Relaxed structures from a DFT study of a vacancy of In next to a vacancy of P in InP (F-43m)

They can include metastable forms, forms that only their symmetry keeps from distorting, and reference structures, such as a clean host or a free molecule. Many lattices were held, and may come from another functional. Learned potentials proposed many of the starting structures, and made any amorphous part.

A supercell with the defect (107 In and 107 P atoms, charge -2), relaxed in r2SCAN:
214
Lattice="0 0 17.7201 0 17.7203 0 -17.7203 0 0" pbc="T T T"
In -5.912 0.011 0.008
In -0.002 -0.001 0.015
In -14.763 2.97 0.009
In -8.874 2.959 0.005
In -2.931 2.969 0.023
In -11.851 5.921 0.01
In -5.892 5.902 0.011
In -8.865 8.862 0.006
In -11.847 11.784 0.034
In -5.9 11.844 0.034
In -14.831 14.699 0.033
In -8.86 14.757 0.008
In -11.832 17.699 0.013
In -17.596 5.969 0.145
In -14.898 8.782 0.129
In -0.353 11.656 0.376
P -16.24 1.479 1.483
P -10.345 1.468 1.485
P -4.422 1.477 1.48
P -7.381 4.43 1.485
P -1.467 4.444 1.484
P -13.323 4.462 1.504
P -4.395 7.346 1.534
P -10.346 7.389 1.48
P -13.338 10.332 1.49
P -7.377 10.336 1.477
P -16.3 13.207 1.505
P -4.355 13.244 1.495
P -10.343 13.281 1.478
P -13.319 16.211 1.478
P -7.363 16.223 1.482
P -1.473 16.229 1.479
P -16.473 7.595 1.7
In -2.582 11.655 2.602
In -14.882 6.021 2.882
In -5.858 14.732 2.945
In -14.76 0.003 2.961
In -17.709 2.98 2.966
In -11.825 2.977 2.951
In -5.883 2.963 2.963
In -8.852 5.931 2.955
In -11.857 8.859 2.955
In -5.85 8.904 2.96
In -8.864 11.807 2.959
In -11.833 14.744 2.963
In -17.701 14.752 2.972
In -8.851 17.706 2.956
In -2.934 17.718 2.954
In -2.803 5.966 3.078
In -14.869 11.709 3.06
P -1.252 7.593 4.202
P -16.46 10.133 4.215
P -4.217 10.367 4.266
P -13.284 1.487 4.439
P -7.374 1.474 4.428
P -1.471 1.484 4.434
P -10.332 4.447 4.431
P -4.408 4.448 4.42
P -16.243 4.464 4.432
P -13.33 7.39 4.429
P -7.349 7.406 4.418
P -10.345 10.33 4.427
P -1.446 13.205 4.372
P -13.313 13.268 4.422
P -7.35 13.268 4.421
P -16.231 16.249 4.443
P -10.332 16.226 4.429
P -4.41 16.23 4.429
In -0.074 6.019 5.796
In -2.825 8.775 5.778
In -14.884 8.944 5.793
In -17.615 11.709 5.808
In -5.767 11.775 5.789
In -2.913 14.698 5.841
In -17.714 0.007 5.909
In -14.783 2.983 5.897
In -8.855 2.962 5.899
In -2.943 2.973 5.913
In -11.837 5.938 5.887
In -5.874 5.923 5.905
In -8.844 8.871 5.896
In -11.835 11.802 5.906
In -14.765 14.748 5.916
In -8.842 14.742 5.898
In -11.81 17.716 5.903
In -5.892 17.711 5.901
P -16.248 7.391 7.346
P -4.391 7.421 7.344
P -1.464 10.331 7.336
P -7.316 10.359 7.319
P -16.237 1.484 7.393
P -10.333 1.481 7.383
P -4.421 1.474 7.381
P -13.289 4.444 7.384
P -7.371 4.44 7.373
P -1.451 4.463 7.355
P -10.331 7.394 7.375
P -13.324 10.314 7.353
P -16.255 13.267 7.366
P -10.331 13.276 7.378
P -4.406 13.273 7.358
P -13.284 16.24 7.389
P -7.379 16.237 7.382
P -1.475 16.213 7.353
In -0.002 2.98 8.85
In -14.788 5.938 8.834
In -8.857 5.912 8.849
In -2.944 5.92 8.828
In -17.716 8.866 8.818
In -11.834 8.868 8.84
In -5.885 8.863 8.828
In -14.766 11.806 8.843
In -8.829 11.797 8.828
In -2.918 11.787 8.822
In -17.714 14.747 8.843
In -5.892 14.742 8.839
In -2.942 17.698 8.84
In -11.82 2.963 8.856
In -5.901 2.957 8.853
In -11.811 14.752 8.86
In -14.764 17.716 8.867
In -8.861 17.717 8.858
P -13.29 1.481 10.344
P -7.383 1.479 10.335
P -1.469 1.467 10.326
P -16.242 4.449 10.342
P -10.337 4.439 10.336
P -4.421 4.441 10.325
P -13.299 7.393 10.341
P -7.375 7.397 10.324
P -1.469 7.39 10.326
P -16.244 10.332 10.333
P -10.342 10.343 10.326
P -4.417 10.337 10.324
P -13.292 13.28 10.343
P -7.375 13.279 10.331
P -1.475 13.28 10.331
P -16.245 16.23 10.34
P -10.338 16.24 10.34
P -4.426 16.23 10.328
In -14.774 2.962 11.817
In -8.865 2.957 11.812
In -2.947 2.955 11.8
In -17.717 5.931 11.823
In -11.823 5.913 11.814
In -5.903 5.914 11.805
In -14.775 8.867 11.832
In -8.871 8.858 11.806
In -2.942 8.861 11.804
In -11.841 11.795 11.839
In -5.888 11.805 11.805
In 0.001 11.804 11.813
In -14.775 14.748 11.827
In -8.863 14.751 11.811
In -2.946 14.756 11.81
In -11.823 17.715 11.821
In -5.903 17.714 11.805
In 0.001 17.708 11.823
P -16.245 1.474 13.298
P -10.342 1.479 13.292
P -4.43 1.48 13.281
P -13.298 4.439 13.3
P -7.385 4.438 13.288
P -1.472 4.432 13.291
P -16.254 7.405 13.327
P -10.35 7.395 13.3
P -4.419 7.383 13.294
P -7.385 10.341 13.284
P -1.475 10.332 13.299
P -16.251 13.27 13.317
P -10.344 13.28 13.297
P -4.427 13.287 13.296
P -13.297 16.235 13.3
P -7.388 16.24 13.283
P -1.473 16.221 13.308
P -13.353 10.36 13.354
In -2.951 0.002 14.762
In -17.715 2.962 14.784
In -11.822 2.956 14.775
In -5.909 2.954 14.765
In -14.77 5.918 14.8
In -8.869 5.911 14.771
In -2.939 5.909 14.782
In -17.706 8.907 14.824
In -11.85 8.861 14.785
In -5.912 8.857 14.757
In -8.866 11.805 14.779
In -2.91 11.847 14.775
In -11.834 14.746 14.783
In -0.007 14.73 14.81
In -5.905 14.771 14.765
In -14.777 17.711 14.783
In -8.87 17.713 14.766
In -14.886 11.779 14.901
P -7.395 1.48 16.242
P -1.478 1.476 16.246
P -4.424 4.424 16.245
P -4.432 10.371 16.237
P -7.377 13.288 16.242
P -10.343 16.232 16.248
P -4.441 16.261 16.238
P -13.293 1.472 16.253
P -16.257 4.444 16.265
P -10.352 4.443 16.252
P -13.335 7.422 16.282
P -7.375 7.383 16.252
P -1.42 7.356 16.281
P -10.348 10.335 16.251
P -1.455 13.248 16.32
P -13.312 13.272 16.265
P -16.249 16.23 16.261
P -16.406 10.374 16.455
In -3.082 8.722 17.599
In -2.971 14.767 17.705
